Relaxed crystal structures

Zr2WRe3 (R-3m), relaxed in r2SCAN:
{"group": "R-3m", "cell": {"a": 5.343, "c": 12.856}, "sites": [["Zr", "6c", 0, 0, 0.3752], ["Re", "9d", 0.5, 0, 0.5], ["W", "3a", 0, 0, 0]]}

Zr2WOs3 (R-3m), relaxed in r2SCAN:
{"group": "R-3m", "cell": {"a": 5.39, "c": 12.304}, "sites": [["Zr", "6c", 0, 0, 0.3731], ["Os", "9d", 0.5, 0, 0.5], ["W", "3a", 0, 0, 0]]}

ZrRe2 (R-3m), relaxed in r2SCAN:
{"group": "R-3m", "cell": {"a": 5.274, "c": 38.947}, "sites": [["Zr", "6c", 0, 0, 0.0415], ["Zr", "6c", 0, 0, 0.1804], ["Zr", "6c", 0, 0, 0.2645], ["Re", "9e", 0.5, 0, 0], ["Re", "18h", 0.505, 0.495, 0.2222], ["Re", "6c", 0, 0, 0.3896], ["Re", "3b", 0, 0, 0.5]]}

Zr2TaRe3 (R-3m), relaxed in r2SCAN:
{"group": "R-3m", "cell": {"a": 5.324, "c": 13.234}, "sites": [["Zr", "6c", 0, 0, 0.3775], ["Re", "9d", 0.5, 0, 0.5], ["Ta", "3a", 0, 0, 0]]}

Zr2VRe3 (R-3m), relaxed in r2SCAN:
{"group": "R-3m", "cell": {"a": 5.276, "c": 12.78}, "sites": [["Zr", "6c", 0, 0, 0.3757], ["Re", "9d", 0.5, 0, 0.5], ["V", "3a", 0, 0, 0]]}

Zr2W3Os (R-3m), relaxed in r2SCAN:
{"group": "R-3m", "cell": {"a": 5.331, "c": 13.201}, "sites": [["Zr", "6c", 0, 0, 0.3738], ["W", "9d", 0.5, 0, 0.5], ["Os", "3a", 0, 0, 0]]}

Zr4W3Re5 (R-3m), relaxed in r2SCAN:
{"group": "R-3m", "cell": {"a": 5.333, "c": 26.014}, "sites": [["Zr", "6c", 0, 0, 0.0639], ["Zr", "6c", 0, 0, 0.4387], ["W", "9e", 0.5, 0, 0], ["Re", "9d", 0.5, 0, 0.5], ["Re", "6c", 0, 0, 0.2491]]}

Zr4W3Re5 (R-3m), relaxed in PBEsol:
{"group": "R-3m", "cell": {"a": 5.299, "c": 25.879}, "sites": [["Zr", "6c", 0, 0, 0.064], ["Zr", "6c", 0, 0, 0.4387], ["W", "9e", 0.5, 0, 0], ["Re", "9d", 0.5, 0, 0.5], ["Re", "6c", 0, 0, 0.2491]]}

Zr4V2W3Re3 (R-3m), relaxed in r2SCAN:
{"group": "R-3m", "cell": {"a": 5.314, "c": 25.835}, "sites": [["Zr", "6c", 0, 0, 0.0639], ["Zr", "6c", 0, 0, 0.4389], ["W", "9e", 0.5, 0, 0], ["Re", "9d", 0.5, 0, 0.5], ["V", "6c", 0, 0, 0.2485]]}

Zr4W3Re5 (R-3m), relaxed in r2SCAN:
{"group": "R-3m", "cell": {"a": 10.646, "c": 13.055}, "sites": [["Zr", "6c", 0, 0, 0.374], ["Zr", "18h", 0.5006, 0.4994, 0.3746], ["W", "18g", 0.2514, 0, 0.5], ["Re", "18h", 0.2507, 0.7493, 0.5002], ["Re", "3a", 0, 0, 0], ["Re", "9e", 0.5, 0, 0]]}

Zr4W3Re5 (Amm2), relaxed in r2SCAN:
{"group": "Amm2", "cell": {"a": 8.664, "b": 5.34, "c": 9.254}, "sites": [["Zr", "4c", 0.1892, 0, 0.3333], ["Zr", "4c", 0.312, 0, 0.6666], ["W", "4c", 0.2532, 0, 0.0011], ["W", "2a", 0, 0, 0.8285], ["Re", "4d", 0, 0.2559, 0.0836], ["Re", "2b", 0.5, 0, 0.1717], ["Re", "4e", 0.5, 0.2575, 0.9138]]}

Zr4W3Re5 (Pm), relaxed in r2SCAN:
{"group": "Pm", "cell": {"a": 5.313, "b": 8.719, "c": 5.31, "beta": 119.75}, "sites": [["Zr", "2c", 0, 0.1911, 0], ["Zr", "2c", 0.3344, 0.3103, 0.6665], ["W", "1a", 0.006, 0, 0.502], ["W", "1a", 0.4994, 0, 0.996], ["W", "1b", 0.8372, 0.5, 0.6723], ["Re", "1a", 0.4959, 0, 0.5047], ["Re", "1b", 0.3266, 0.5, 0.1641], ["Re", "1b", 0.8403, 0.5, 0.1632], ["Re", "2c", 0.666, 0.2515, 0.3326]]}
